Relaxed structures from a DFT study of a Si dangling bond (backed by two Si and one Ge, a model of the Pb1 centre) near the interface of SiO2 on Si0.75Ge0.25(001) strained to Si

They can include metastable forms and reference structures, such as a clean host or a free molecule. Learned potentials proposed many of the starting structures, and made any amorphous part.

A reaction's end (Ge20H8O69Si113), relaxed in r2SCAN:
210
Lattice="10.8886 0 0 0 10.8886 0 0.5327 0.1803 30.2467" pbc="T T T"
O 2.815 8.203 0.143
O 8.328 2.716 0.238
Si 4.4 4.122 0.631
Si 1.657 7.108 0.585
Si 3.936 9.326 0.619
Si 1.281 1.287 0.701
Si 7.453 7.386 0.748
Si 9.143 9.112 0.735
Si 7.249 1.573 0.751
Si 9.444 3.786 0.824
Si 2.811 5.423 1.839
Si 5.582 8.211 1.931
Si 2.827 0.047 1.959
Si 5.683 2.777 2.043
Si 8.323 5.532 1.955
Si 0.096 8.21 1.954
Si 8.291 10.857 2.083
Si 0.048 2.616 2.168
Si 4.205 6.783 3.248
Si 4.216 1.41 3.314
Si 1.501 4.078 3.31
Si 1.471 9.56 3.332
Si 7.002 4.158 3.386
Si 9.701 6.813 3.364
Si 6.852 9.558 3.397
Si 9.613 1.285 3.507
Si 2.872 8.179 4.642
Si 2.877 2.767 4.7
Ge 0.141 5.419 4.75
Ge 5.535 5.454 4.732
Si 8.298 8.194 4.698
Ge 5.509 0.029 4.778
Si 8.313 2.763 4.768
Ge 0.125 10.828 4.829
Ge 1.521 1.402 6.139
Si 4.193 4.085 6.145
Ge 1.538 6.841 6.119
Ge 6.947 6.847 6.134
Si 4.156 9.507 6.129
Ge 6.932 1.417 6.165
Si 9.664 4.066 6.169
Si 9.611 9.484 6.179
Si 11.017 2.732 7.547
Si 5.55 2.764 7.539
Si 8.305 5.436 7.51
Si 2.871 5.453 7.529
Si 5.545 8.201 7.517
Si 11.006 8.16 7.52
Si 2.846 10.88 7.521
Si 8.294 10.893 7.535
Si 4.187 1.387 8.861
Si 9.64 1.376 8.906
Si 1.516 4.076 8.883
Si 6.951 4.09 8.89
Si 4.207 6.837 8.899
Si 9.654 6.797 8.871
Si 1.479 9.521 8.877
Si 6.918 9.541 8.884
Si 8.297 8.168 10.209
Si 2.884 2.745 10.26
Si 8.302 2.752 10.283
Ge 5.575 5.445 10.281
Ge 11.005 5.409 10.262
Si 2.852 8.206 10.265
Ge 5.527 10.916 10.26
Ge 10.997 10.866 10.286
Si 9.598 9.478 11.636
Ge 1.536 1.377 11.67
Ge 6.893 1.422 11.694
Si 4.221 4.074 11.685
Si 9.659 4.069 11.696
Ge 1.515 6.798 11.665
Ge 6.979 6.837 11.688
Si 4.167 9.572 11.674
Si 11.043 2.724 13.04
Si 10.938 8.109 12.999
Si 5.559 8.241 12.989
Si 8.226 10.829 12.978
Si 2.914 5.438 13.06
Si 8.337 5.437 13.088
Si 2.861 10.91 13.126
Si 5.538 2.788 13.153
Si 9.611 1.293 14.242
Si 1.421 9.436 14.307
Si 1.558 4.062 14.402
Si 4.271 6.891 14.365
Si 6.882 9.533 14.42
Si 6.979 4.141 14.496
Si 9.649 6.805 14.492
Si 4.186 1.425 14.553
Si 10.899 10.757 15.579
Si 8.378 2.656 15.691
Si 2.808 8.165 15.693
Ge 11.093 5.417 15.811
Ge 5.772 5.745 15.837
Si 8.273 8.224 15.797
Si 3.028 2.979 15.94
Ge 5.582 10.923 15.897
O 1.074 0.892 16.295
Si 10.079 3.622 16.974
Si 7.303 1.167 17.141
Si 4.212 4.607 17.079
Si 1.818 6.581 17.115
Si 3.958 9.62 17.086
Si 9.421 9.761 17.088
Si 0.812 2.011 17.439
O 2.319 2.63 17.44
Ge 6.938 7.19 17.493
O 3.031 5.611 17.645
O 8.372 10.911 17.643
H 3.027 10.546 17.79
O 5.021 3.986 18.349
H 9.65 3.99 18.335
O 6.809 2.02 18.442
O 1.109 7.224 18.432
O 9.999 8.977 18.411
Si 5.34 8.577 18.605
O 11.205 1.218 18.761
Si 6.33 3.419 19.1
O 7.556 4.488 19.133
O 9.595 6.428 19.182
Si 10.636 7.683 19.163
Si 8.013 6.041 19.371
O 5.939 9.869 19.448
O 4.755 7.548 19.753
Si 10.924 1.25 20.349
O 5.872 3.126 20.606
O 9.334 1.198 20.715
O 11.044 8.147 20.657
O 0.679 2.617 20.889
Si 5.637 10.431 20.944
O 4.648 0.816 20.998
O 7.745 6.343 20.959
O 0.701 10.789 20.968
O 3.275 3.014 21.184
Si 4.722 2.372 21.446
Si 4.559 7.691 21.361
O 1.587 4.981 21.634
Si 10.929 9.451 21.608
O 7.035 10.918 21.567
O 3.035 7.285 21.714
Si 8.593 0.27 21.833
Si 1.804 3.362 21.768
O 4.923 9.223 21.767
O 9.346 9.725 21.849
O 5.522 6.701 22.19
Si 7.016 6.134 22.398
Si 2.33 6.091 22.548
O 6.982 4.575 22.86
O 5.193 2.558 22.986
O 0.774 9.177 23.012
O 8.743 0.975 23.272
O 1.592 2.804 23.268
O 3.479 5.269 23.339
O 7.711 6.987 23.588
H 10.216 3.731 23.721
O 1.343 6.708 23.659
Si 6.197 3.523 23.821
H 9.617 4.147 23.865
H 2.034 3.226 24.014
Si 0.662 8.075 24.184
O 10.02 7.75 24.499
Si 8.083 1.223 24.718
O 7.2 2.578 24.662
O 5.341 4.384 24.893
Si 3.918 5.137 24.878
Si 8.574 7.239 24.934
O 7.17 10.821 25.129
O 2.746 4.214 25.528
O 1.364 8.631 25.51
O 4.031 6.589 25.562
O 9.305 1.445 25.753
O 8.693 5.837 25.753
O 7.948 8.392 25.892
O 5.428 8.845 25.938
Si 6.87 9.579 26.137
H 2.825 10.619 26.08
O 0.748 2.704 26.372
Si 4.535 7.681 26.65
Si 2.141 9.458 26.66
Si 2.022 3.585 26.83
Si 10.146 2.253 26.863
O 9.349 3.629 27.207
Si 8.955 5.206 27.221
O 3.245 8.425 27.29
O 3.101 2.639 27.57
O 5.27 4.179 27.648
O 6.915 10.209 27.636
O 1.614 4.809 27.792
O 5.4 6.859 27.757
O 1.084 9.981 27.772
O 10.168 6.051 27.919
O 5.359 1.471 27.962
O 10.346 1.215 28.1
O 7.592 5.368 28.068
Si 4.554 2.843 28.244
Si 6.009 5.467 28.328
Si 6.146 0.257 28.708
Si 0.571 5.553 28.773
Si 11.015 10.79 28.793
O 9.907 9.768 29.402
O 1.376 6.755 29.496
O 5.098 10.216 29.525
H 7.702 7.335 29.559
O 7.216 0.958 29.688
O 4.41 3.135 29.833
O 10.915 4.473 29.836
O 5.75 5.387 29.934
H 2.337 2.415 29.961
O 0.954 0.356 30.101

A reaction's end (Ge20H8O69Si113), relaxed in r2SCAN:
210
Lattice="10.8886 0 0 0 10.8886 0 0.5327 0.1803 30.2467" pbc="T T T"
O 2.814 8.21 0.144
O 8.328 2.72 0.245
Si 4.412 4.12 0.644
Si 1.657 7.114 0.588
Si 3.937 9.332 0.618
Si 1.283 1.301 0.712
Si 9.147 9.114 0.741
Si 7.254 1.575 0.763
Si 9.442 3.792 0.83
Si 7.455 7.391 0.751
Si 2.814 5.426 1.837
Si 5.582 8.217 1.931
Si 2.829 0.053 1.961
Si 8.322 5.537 1.96
Si 0.099 8.214 1.962
Si 5.689 2.777 2.058
Si 8.297 10.86 2.091
Si 0.048 2.627 2.176
Si 4.206 6.788 3.248
Si 4.216 1.413 3.321
Si 1.503 4.087 3.313
Si 1.473 9.567 3.334
Si 7.004 4.164 3.394
Si 9.701 6.817 3.368
Si 6.853 9.562 3.399
Si 9.616 1.29 3.513
Si 2.872 8.184 4.642
Si 2.877 2.773 4.702
Ge 5.534 5.46 4.734
Si 8.297 8.199 4.7
Ge 5.51 0.032 4.781
Si 8.314 2.768 4.773
Ge 0.141 5.424 4.753
Ge 0.127 10.833 4.833
Ge 1.521 1.408 6.142
Si 4.192 4.091 6.146
Ge 1.537 6.848 6.119
Ge 6.945 6.852 6.136
Si 4.155 9.51 6.13
Ge 6.931 1.422 6.165
Si 9.664 4.071 6.171
Si 9.61 9.489 6.179
Si 11.015 2.737 7.548
Si 5.548 2.769 7.538
Si 8.303 5.44 7.51
Si 2.869 5.459 7.528
Si 5.543 8.205 7.517
Si 11.004 8.165 7.519
Si 2.845 10.884 7.52
Si 8.292 10.898 7.534
Si 4.185 1.391 8.859
Si 9.637 1.38 8.905
Si 1.513 4.083 8.881
Si 6.948 4.094 8.888
Si 4.203 6.841 8.898
Si 9.652 6.801 8.869
Si 1.476 9.526 8.875
Si 6.915 9.547 8.882
Si 8.294 8.172 10.204
Si 2.88 2.75 10.255
Si 8.297 2.756 10.28
Ge 5.57 5.449 10.279
Ge 11.002 5.415 10.261
Si 2.847 8.211 10.262
Ge 5.524 10.921 10.258
Ge 10.992 10.869 10.284
Si 9.592 9.48 11.632
Ge 1.53 1.384 11.663
Ge 6.891 1.425 11.693
Si 4.213 4.078 11.679
Si 9.653 4.073 11.691
Ge 1.509 6.807 11.663
Ge 6.975 6.843 11.681
Si 4.161 9.579 11.669
Si 11.034 2.725 13.034
Si 10.931 8.117 12.999
Si 5.553 8.247 12.98
Si 8.223 10.829 12.975
Si 5.53 2.791 13.145
Si 2.907 5.443 13.053
Si 8.332 5.442 13.08
Si 2.853 10.918 13.118
Si 9.609 1.289 14.24
Si 1.411 9.452 14.304
Si 1.545 4.069 14.389
Si 4.267 6.896 14.354
Si 6.871 9.537 14.417
Si 4.178 1.428 14.545
Si 6.971 4.143 14.48
Si 9.639 6.81 14.488
Si 10.889 10.757 15.595
Si 8.361 2.652 15.671
Si 2.803 8.175 15.673
Ge 11.078 5.416 15.804
Ge 5.772 5.751 15.822
Si 8.257 8.224 15.794
Si 3.018 2.988 15.918
Ge 5.568 10.925 15.894
O 1.053 0.875 16.346
Si 10.054 3.616 16.952
Si 7.286 1.174 17.136
Si 4.204 4.619 17.052
Si 1.807 6.596 17.087
Si 3.947 9.619 17.085
Si 9.397 9.759 17.089
O 2.314 2.643 17.417
Si 0.803 2.029 17.457
Ge 6.924 7.189 17.492
O 3.034 5.639 17.612
O 8.357 10.92 17.639
H 3.015 10.545 17.786
O 4.998 3.995 18.332
H 9.572 3.979 18.294
O 6.786 2.027 18.436
O 1.096 7.26 18.393
O 9.963 8.977 18.421
Si 5.32 8.567 18.608
O 0.34 1.296 18.82
H 1.44 4.45 19.026
Si 6.296 3.422 19.096
O 7.525 4.489 19.145
O 9.588 6.41 19.15
Si 10.62 7.676 19.143
H 0.753 4.515 19.296
Si 8.004 6.037 19.365
O 5.918 9.853 19.462
O 4.73 7.53 19.747
Si 10.908 1.225 20.396
O 5.817 3.13 20.595
O 11.029 8.103 20.647
O 9.308 1.136 20.711
O 4.646 0.802 21.021
O 7.762 6.348 20.956
Si 5.615 10.403 20.962
O 0.683 10.736 20.952
O 0.626 2.547 21.065
O 3.235 2.971 21.248
Si 4.538 7.66 21.357
Si 4.703 2.358 21.467
Si 10.919 9.402 21.604
O 7.019 10.856 21.601
O 3.025 7.215 21.714
Si 8.581 0.214 21.843
O 1.548 4.919 21.776
O 4.875 9.198 21.767
Si 1.782 3.301 21.894
O 9.338 9.672 21.863
O 5.53 6.691 22.177
Si 7.027 6.132 22.392
Si 2.343 6.052 22.61
O 6.998 4.572 22.851
O 5.215 2.552 22.994
O 0.783 9.132 22.998
O 8.757 0.932 23.272
O 1.637 2.74 23.398
O 3.524 5.248 23.371
O 7.716 6.986 23.586
O 1.403 6.705 23.742
Si 6.227 3.515 23.82
H 2.088 3.187 24.122
Si 0.678 8.07 24.206
O 10.036 7.725 24.503
O 7.242 2.571 24.645
Si 8.111 1.209 24.718
O 5.385 4.366 24.914
Si 3.963 5.121 24.91
Si 8.583 7.225 24.933
O 7.192 10.818 25.151
O 1.351 8.68 25.523
O 2.788 4.209 25.569
O 4.077 6.578 25.582
O 9.342 1.444 25.739
O 8.698 5.818 25.744
O 7.963 8.381 25.896
O 5.444 8.848 25.963
H 2.856 10.628 26.11
Si 6.892 9.572 26.153
O 0.765 2.716 26.398
Si 4.553 7.681 26.669
Si 2.156 9.471 26.677
Si 10.161 2.251 26.868
Si 2.045 3.585 26.862
O 9.349 3.619 27.207
Si 8.962 5.198 27.217
O 3.248 8.414 27.289
O 3.114 2.628 27.601
O 5.273 4.184 27.664
O 6.94 10.202 27.653
O 1.639 4.812 27.821
O 5.411 6.866 27.789
O 1.111 9.992 27.8
O 10.181 6.043 27.904
O 5.385 1.474 27.964
O 10.349 1.211 28.103
O 7.603 5.369 28.069
Si 4.573 2.839 28.26
Si 6.022 5.468 28.345
Si 6.16 0.254 28.715
Si 0.575 5.558 28.778
Si 11.023 10.795 28.807
O 9.916 9.767 29.408
O 1.366 6.767 29.504
O 5.098 10.218 29.522
H 7.707 7.34 29.562
O 7.221 0.952 29.705
O 4.434 3.124 29.85
O 10.909 4.481 29.84
H 2.34 2.428 29.971
O 5.771 5.38 29.951
O 0.945 0.373 30.12

A reaction's end (Ge20H8O69Si113), relaxed in r2SCAN:
210
Lattice="10.8886 0 0 0 10.8886 0 0.5327 0.1803 30.2467" pbc="T T T"
O 8.326 2.719 0.249
O 2.814 8.206 0.154
Si 4.398 4.125 0.642
Si 1.655 7.111 0.596
Si 3.934 9.329 0.63
Si 1.28 1.29 0.712
Si 9.141 9.115 0.746
Si 7.247 1.576 0.762
Si 9.442 3.789 0.836
Si 7.452 7.389 0.759
Si 2.809 5.426 1.85
Si 5.58 8.213 1.942
Si 2.825 0.05 1.971
Si 8.321 5.535 1.966
Si 0.094 8.213 1.965
Si 5.681 2.78 2.054
Si 8.289 10.86 2.095
Si 0.046 2.619 2.179
Si 4.214 1.413 3.325
Si 1.5 4.081 3.321
Si 4.203 6.786 3.259
Si 1.469 9.563 3.343
Si 7 4.161 3.397
Si 9.7 6.816 3.375
Si 6.851 9.561 3.408
Si 9.612 1.288 3.518
Si 2.876 2.77 4.711
Ge 5.534 5.457 4.743
Si 2.87 8.182 4.654
Si 8.297 8.197 4.71
Ge 5.508 0.032 4.789
Si 8.311 2.766 4.78
Ge 0.139 5.421 4.761
Ge 0.124 10.831 4.84
Ge 1.536 6.844 6.13
Ge 6.945 6.849 6.145
Si 4.154 9.51 6.14
Ge 1.52 1.405 6.15
Ge 6.931 1.42 6.176
Si 4.191 4.088 6.156
Si 9.662 4.069 6.18
Si 9.61 9.486 6.19
Si 8.303 5.439 7.522
Si 2.869 5.456 7.541
Si 5.544 8.203 7.528
Si 11.004 8.163 7.532
Si 2.844 10.883 7.532
Si 8.293 10.895 7.546
Si 11.015 2.735 7.558
Si 5.548 2.767 7.55
Si 4.186 1.389 8.872
Si 9.639 1.379 8.917
Si 1.514 4.078 8.894
Si 6.95 4.093 8.901
Si 4.205 6.839 8.91
Si 9.652 6.8 8.882
Si 1.478 9.523 8.889
Si 6.916 9.544 8.895
Si 8.296 8.171 10.22
Si 2.883 2.748 10.271
Si 8.3 2.755 10.294
Ge 5.573 5.448 10.292
Ge 11.004 5.412 10.273
Si 2.85 8.209 10.276
Ge 5.525 10.919 10.271
Ge 10.995 10.868 10.297
Si 9.596 9.481 11.647
Ge 1.534 1.38 11.681
Ge 6.891 1.424 11.705
Si 4.219 4.077 11.696
Si 9.657 4.071 11.707
Ge 1.514 6.8 11.676
Ge 6.978 6.84 11.699
Si 4.166 9.575 11.685
Si 10.936 8.112 13.01
Si 5.557 8.244 13
Si 8.225 10.832 12.989
Si 11.041 2.727 13.051
Si 2.912 5.44 13.071
Si 8.335 5.439 13.099
Si 2.859 10.912 13.137
Si 5.537 2.791 13.165
Si 9.609 1.296 14.253
Si 1.42 9.439 14.318
Si 1.557 4.065 14.413
Si 4.269 6.894 14.376
Si 6.88 9.535 14.432
Si 6.977 4.143 14.507
Si 9.648 6.807 14.503
Si 4.184 1.428 14.564
Si 10.898 10.759 15.591
Si 8.377 2.659 15.703
Si 2.806 8.167 15.704
Ge 11.092 5.419 15.822
Ge 5.77 5.748 15.848
Si 8.271 8.226 15.808
Ge 5.58 10.925 15.908
Si 3.026 2.981 15.951
O 1.073 0.895 16.306
Si 10.078 3.624 16.986
Si 4.21 4.609 17.09
Si 1.816 6.583 17.127
Si 3.956 9.623 17.097
Si 9.419 9.763 17.099
Si 7.301 1.169 17.152
Si 0.81 2.013 17.45
O 2.318 2.632 17.451
Ge 6.937 7.192 17.505
O 3.029 5.614 17.656
O 8.371 10.913 17.654
H 3.025 10.549 17.801
H 9.649 3.992 18.347
O 5.02 3.989 18.36
O 1.108 7.226 18.444
O 9.997 8.979 18.423
O 6.808 2.022 18.453
Si 5.338 8.579 18.615
O 11.204 1.22 18.773
Si 6.329 3.421 19.111
O 7.554 4.491 19.145
O 9.593 6.431 19.193
Si 10.635 7.685 19.174
Si 8.011 6.044 19.383
O 5.938 9.871 19.459
O 4.753 7.55 19.763
Si 10.922 1.251 20.361
O 5.87 3.128 20.617
O 9.332 1.199 20.726
O 11.043 8.149 20.669
O 0.677 2.619 20.902
O 4.647 0.817 21.009
O 7.744 6.346 20.971
Si 5.636 10.433 20.955
O 0.699 10.79 20.98
O 3.274 3.015 21.195
Si 4.557 7.693 21.371
Si 4.721 2.373 21.457
O 1.586 4.982 21.645
Si 10.928 9.452 21.62
O 7.034 10.918 21.579
O 3.033 7.287 21.725
Si 8.591 0.271 21.845
Si 1.803 3.364 21.78
O 4.921 9.225 21.777
O 9.345 9.727 21.861
O 5.519 6.702 22.2
Si 7.014 6.136 22.409
Si 2.328 6.093 22.559
O 6.98 4.577 22.871
O 5.191 2.56 22.997
O 0.773 9.178 23.023
O 8.741 0.977 23.283
O 1.593 2.806 23.28
O 3.478 5.271 23.35
O 7.707 6.989 23.6
H 10.214 3.738 23.722
O 1.341 6.71 23.671
Si 6.195 3.524 23.833
H 9.6 4.137 23.85
H 2.035 3.228 24.025
Si 0.66 8.076 24.195
O 10.017 7.752 24.507
Si 8.082 1.225 24.729
O 7.198 2.58 24.674
O 5.338 4.386 24.905
Si 3.916 5.139 24.89
Si 8.572 7.24 24.945
O 7.169 10.823 25.141
O 2.744 4.218 25.539
O 1.36 8.631 25.523
O 4.031 6.592 25.573
O 9.304 1.447 25.763
O 8.691 5.839 25.763
O 7.947 8.395 25.904
O 5.427 8.848 25.949
Si 6.87 9.581 26.148
H 2.821 10.62 26.089
O 0.746 2.708 26.384
Si 4.534 7.684 26.66
Si 2.139 9.46 26.671
Si 2.021 3.588 26.841
Si 10.145 2.256 26.875
O 9.347 3.631 27.219
Si 8.954 5.209 27.232
O 3.243 8.427 27.3
O 3.101 2.642 27.581
O 6.914 10.211 27.647
O 5.269 4.181 27.659
O 1.614 4.812 27.804
O 5.399 6.861 27.768
O 1.083 9.983 27.783
O 10.167 6.054 27.929
O 5.358 1.473 27.974
O 10.345 1.218 28.111
O 7.591 5.372 28.079
Si 4.553 2.845 28.255
Si 6.008 5.47 28.34
Si 6.144 0.259 28.72
Si 0.57 5.556 28.784
Si 11.014 10.792 28.804
O 9.905 9.77 29.413
O 1.374 6.758 29.507
O 5.096 10.218 29.536
H 7.701 7.338 29.571
O 7.215 0.96 29.7
O 4.408 3.138 29.844
O 10.913 4.477 29.848
O 5.748 5.39 29.945
H 2.335 2.417 29.971
O 0.952 0.359 30.113

A reaction's end (Ge20H8O69Si113), relaxed in HSE06:
210
Lattice="10.8886 0 0 0 10.8886 0 0.5327 0.1803 30.2467" pbc="T T T"
O 2.826 8.2 0.172
O 8.329 2.72 0.274
Si 1.669 7.105 0.608
Si 3.945 9.323 0.642
Si 1.292 1.286 0.722
Si 4.422 4.127 0.651
Si 7.257 1.572 0.778
Si 7.47 7.387 0.78
Si 9.161 9.114 0.759
Si 9.445 3.787 0.853
Si 2.83 5.426 1.855
Si 5.592 8.21 1.95
Si 2.828 0.038 1.98
Si 8.328 5.531 1.984
Si 0.107 8.206 1.975
Si 5.689 2.773 2.065
Si 8.301 10.857 2.103
Si 0.057 2.615 2.183
Si 4.216 1.408 3.327
Si 1.513 4.079 3.318
Si 4.214 6.786 3.264
Si 1.477 9.555 3.35
Si 7.005 4.157 3.404
Si 9.708 6.814 3.381
Si 6.861 9.558 3.409
Si 9.621 1.286 3.522
Si 2.882 2.767 4.708
Ge 5.538 5.454 4.744
Si 2.879 8.178 4.653
Si 8.303 8.195 4.707
Ge 5.512 0.029 4.786
Si 8.318 2.763 4.778
Ge 0.149 5.416 4.757
Ge 0.129 10.826 4.841
Ge 1.524 1.404 6.146
Ge 1.542 6.841 6.125
Ge 6.95 6.848 6.141
Si 4.158 9.507 6.136
Ge 6.934 1.417 6.169
Si 4.193 4.085 6.152
Si 9.668 4.066 6.173
Si 9.611 9.483 6.186
Si 11.016 2.733 7.55
Si 5.55 2.765 7.54
Si 8.308 5.434 7.511
Si 2.873 5.453 7.533
Si 5.545 8.202 7.52
Si 11.006 8.159 7.52
Si 2.849 10.879 7.523
Si 8.294 10.892 7.536
Si 4.187 1.388 8.857
Si 9.637 1.378 8.903
Si 1.515 4.078 8.88
Si 6.951 4.09 8.885
Si 4.204 6.839 8.897
Si 9.653 6.797 8.866
Si 1.478 9.52 8.872
Si 6.917 9.543 8.881
Si 2.881 2.746 10.248
Si 8.296 8.168 10.198
Si 8.297 2.752 10.275
Ge 5.572 5.445 10.272
Ge 11.004 5.413 10.257
Si 2.847 8.208 10.258
Ge 5.526 10.918 10.255
Ge 10.993 10.865 10.277
Si 9.592 9.476 11.623
Ge 1.532 1.379 11.655
Ge 6.892 1.423 11.691
Si 4.213 4.074 11.669
Si 9.651 4.071 11.682
Ge 1.51 6.805 11.662
Ge 6.974 6.841 11.674
Si 4.158 9.576 11.661
Si 11.032 2.723 13.018
Si 2.91 5.437 13.043
Si 10.929 8.119 12.993
Si 5.549 8.244 12.968
Si 8.225 10.821 12.967
Si 5.525 2.79 13.137
Si 8.33 5.439 13.068
Si 2.853 10.913 13.111
Si 9.612 1.287 14.222
Si 4.265 6.894 14.341
Si 1.412 9.452 14.298
Si 1.543 4.063 14.37
Si 6.866 9.532 14.402
Si 4.173 1.426 14.534
Si 6.967 4.142 14.465
Si 9.631 6.811 14.472
Si 8.359 2.648 15.642
Si 10.883 10.756 15.582
Si 2.804 8.17 15.662
Ge 11.077 5.415 15.773
Ge 5.769 5.75 15.809
Si 8.239 8.214 15.779
Si 3.005 2.983 15.905
Ge 5.565 10.92 15.877
O 1.033 0.859 16.363
Si 10.047 3.619 16.919
Si 4.195 4.614 17.034
Si 7.285 1.176 17.11
Si 1.801 6.59 17.068
Si 3.949 9.613 17.073
Si 9.382 9.753 17.058
Si 0.79 2.034 17.448
O 2.3 2.641 17.397
Ge 6.916 7.182 17.489
O 3.025 5.632 17.591
O 8.353 10.919 17.607
H 3.015 10.539 17.767
H 9.551 4 18.249
O 5 3.994 18.305
O 6.789 2.038 18.402
O 1.08 7.253 18.366
O 9.954 8.967 18.381
Si 5.314 8.567 18.607
O 11.209 1.337 18.824
H 1.407 4.457 19.02
Si 6.291 3.42 19.076
O 7.517 4.487 19.143
Si 10.612 7.68 19.12
O 9.58 6.417 19.151
H 0.711 4.52 19.275
Si 8.001 6.032 19.366
O 5.907 9.852 19.458
O 4.73 7.536 19.75
Si 10.9 1.248 20.399
O 5.798 3.116 20.567
O 11.03 8.13 20.612
O 9.305 1.159 20.727
O 0.677 10.756 20.937
O 4.64 0.794 21.021
O 7.765 6.334 20.957
Si 5.614 10.402 20.958
O 0.621 2.562 21.075
O 3.228 2.96 21.256
Si 4.548 7.663 21.359
Si 4.697 2.351 21.456
Si 10.917 9.418 21.578
O 7.02 10.859 21.583
O 3.038 7.217 21.718
Si 8.577 0.219 21.84
O 1.56 4.925 21.775
O 4.884 9.199 21.769
O 9.338 9.681 21.837
Si 1.78 3.308 21.9
O 5.545 6.702 22.178
Si 7.035 6.13 22.396
Si 2.344 6.062 22.611
O 6.988 4.574 22.856
O 5.219 2.55 22.975
O 0.774 9.143 22.971
O 8.743 0.91 23.281
O 1.627 2.756 23.404
O 3.514 5.262 23.385
O 7.736 6.972 23.59
O 1.389 6.723 23.723
Si 6.218 3.509 23.814
H 2.063 3.207 24.131
Si 0.677 8.093 24.188
O 10.039 7.757 24.507
O 7.233 2.564 24.634
Si 8.104 1.208 24.723
O 5.366 4.343 24.909
Si 3.957 5.117 24.918
Si 8.595 7.236 24.936
O 7.189 10.825 25.177
O 1.366 8.711 25.489
O 2.776 4.218 25.58
O 4.093 6.569 25.591
O 9.338 1.462 25.733
O 8.732 5.839 25.756
O 7.958 8.387 25.89
O 5.446 8.843 25.982
H 2.865 10.641 26.134
Si 6.889 9.573 26.168
O 0.77 2.71 26.412
Si 4.552 7.674 26.678
Si 2.156 9.475 26.67
Si 10.161 2.252 26.868
Si 2.045 3.584 26.872
O 9.359 3.626 27.209
Si 8.975 5.205 27.225
O 3.238 8.406 27.276
O 3.124 2.638 27.605
O 5.296 4.175 27.674
O 6.93 10.2 27.668
O 1.632 4.799 27.839
O 5.4 6.857 27.8
O 1.097 9.979 27.787
O 10.188 6.038 27.932
O 5.378 1.469 27.996
O 10.342 1.197 28.09
O 7.608 5.382 28.059
Si 4.578 2.843 28.272
Si 6.03 5.466 28.349
Si 6.16 0.252 28.737
Si 0.58 5.548 28.802
Si 11.025 10.79 28.801
O 9.929 9.767 29.429
O 1.383 6.746 29.529
H 7.727 7.327 29.593
O 5.112 10.216 29.556
O 7.225 0.953 29.72
O 4.427 3.145 29.856
O 10.91 4.483 29.868
H 2.383 2.416 30.006
O 5.788 5.376 29.955
O 0.962 0.382 30.097
